Relaxed structures from a DFT study of CH3NH2 adsorbed on Rh(111)

They can include metastable forms and reference structures, such as a clean host or a free molecule. Learned potentials proposed many of the starting structures, and made any amorphous part.

A slab (CH5NRh64), relaxed in rev-vdW-DF2 with the first 32 atoms held:
71
Lattice="10.7803 0 0 -5.3901 9.336 0 0 0 25" pbc="T T F"
Rh 0 1.556 6
Rh 2.695 1.556 6
Rh 5.39 1.556 6
Rh 8.085 1.556 6
Rh -1.347 3.89 6
Rh 1.347 3.89 6
Rh 4.043 3.89 6
Rh 6.738 3.89 6
Rh -2.695 6.224 6
Rh 0 6.224 6
Rh 2.695 6.224 6
Rh 5.39 6.224 6
Rh -4.043 8.558 6
Rh -1.348 8.558 6
Rh 1.348 8.558 6
Rh 4.043 8.558 6
Rh 1.347 0.778 8.2
Rh 4.043 0.778 8.2
Rh 6.738 0.778 8.2
Rh 9.433 0.778 8.2
Rh 0 3.112 8.2
Rh 2.695 3.112 8.2
Rh 5.39 3.112 8.2
Rh 8.085 3.112 8.2
Rh -1.347 5.446 8.2
Rh 1.347 5.446 8.2
Rh 4.043 5.446 8.2
Rh 6.738 5.446 8.2
Rh -2.695 7.78 8.2
Rh 0 7.78 8.2
Rh 2.695 7.78 8.2
Rh 5.39 7.78 8.2
Rh 2.693 0.004 10.363
Rh 10.771 0.004 10.365
Rh 1.343 2.337 10.366
Rh 4.039 2.334 10.364
Rh 6.732 2.333 10.364
Rh 9.426 2.334 10.364
Rh -0.004 4.673 10.363
Rh 2.687 4.674 10.365
Rh 5.384 4.671 10.366
Rh 8.079 4.671 10.366
Rh -1.35 7.007 10.363
Rh 1.342 7.015 10.386
Rh 4.033 7.007 10.364
Rh 6.732 7.005 10.366
Rh 0.002 9.335 10.386
Rh 2.678 9.332 10.386
Rh -0.007 1.562 12.532
Rh 2.684 1.562 12.534
Rh 5.374 1.579 12.529
Rh 8.082 1.575 12.523
Rh -1.355 3.895 12.534
Rh 1.339 3.893 12.534
Rh 4.033 3.894 12.532
Rh 6.73 3.897 12.533
Rh -2.703 6.228 12.533
Rh -0.017 6.217 12.523
Rh 2.698 6.213 12.529
Rh 5.385 6.227 12.533
Rh -4.05 8.564 12.531
Rh -1.374 8.561 12.526
Rh 4.054 8.559 12.525
Rh 1.347 8.564 12.647
N 1.252 8.526 14.787
H 1.122 7.534 15.017
H 0.371 9.002 15.014
H 7.871 0.824 15.316
H 3.298 8.578 15.304
C 2.369 9.098 15.573
H 2.184 8.994 16.654

A slab (CH5NRh64), relaxed in rev-vdW-DF2 with the first 32 atoms held:
71
Lattice="10.7803 0 0 -5.3901 9.336 0 0 0 25" pbc="T T F"
Rh 0 1.556 6
Rh 2.695 1.556 6
Rh 5.39 1.556 6
Rh 8.085 1.556 6
Rh -1.347 3.89 6
Rh 1.347 3.89 6
Rh 4.043 3.89 6
Rh 6.738 3.89 6
Rh -2.695 6.224 6
Rh 0 6.224 6
Rh 2.695 6.224 6
Rh 5.39 6.224 6
Rh -4.043 8.558 6
Rh -1.348 8.558 6
Rh 1.348 8.558 6
Rh 4.043 8.558 6
Rh 1.347 0.778 8.2
Rh 4.043 0.778 8.2
Rh 6.738 0.778 8.2
Rh 9.433 0.778 8.2
Rh 0 3.112 8.2
Rh 2.695 3.112 8.2
Rh 5.39 3.112 8.2
Rh 8.085 3.112 8.2
Rh -1.347 5.446 8.2
Rh 1.347 5.446 8.2
Rh 4.043 5.446 8.2
Rh 6.738 5.446 8.2
Rh -2.695 7.78 8.2
Rh 0 7.78 8.2
Rh 2.695 7.78 8.2
Rh 5.39 7.78 8.2
Rh 2.692 0.004 10.363
Rh 10.771 0.004 10.365
Rh 1.343 2.338 10.366
Rh 4.039 2.334 10.364
Rh 6.732 2.333 10.364
Rh 9.426 2.334 10.364
Rh -0.004 4.673 10.363
Rh 2.687 4.674 10.365
Rh 5.384 4.672 10.366
Rh 8.079 4.672 10.366
Rh -1.35 7.007 10.363
Rh 1.342 7.015 10.386
Rh 4.033 7.007 10.364
Rh 6.732 7.005 10.366
Rh 0.002 9.335 10.386
Rh 2.678 9.332 10.386
Rh -0.007 1.562 12.532
Rh 2.684 1.562 12.533
Rh 5.373 1.579 12.529
Rh 8.081 1.575 12.522
Rh -1.355 3.895 12.534
Rh 1.338 3.894 12.534
Rh 4.033 3.894 12.532
Rh 6.73 3.897 12.533
Rh -2.703 6.228 12.533
Rh -0.017 6.218 12.523
Rh 2.698 6.214 12.529
Rh 5.384 6.227 12.533
Rh -4.05 8.564 12.531
Rh -1.375 8.561 12.526
Rh 4.053 8.559 12.525
Rh 1.346 8.565 12.647
N 1.249 8.524 14.787
H 1.189 7.526 15.02
H 0.335 8.936 15.01
H 7.751 0.906 15.307
H 3.283 8.718 15.319
C 2.319 9.178 15.575
H 2.131 9.073 16.656
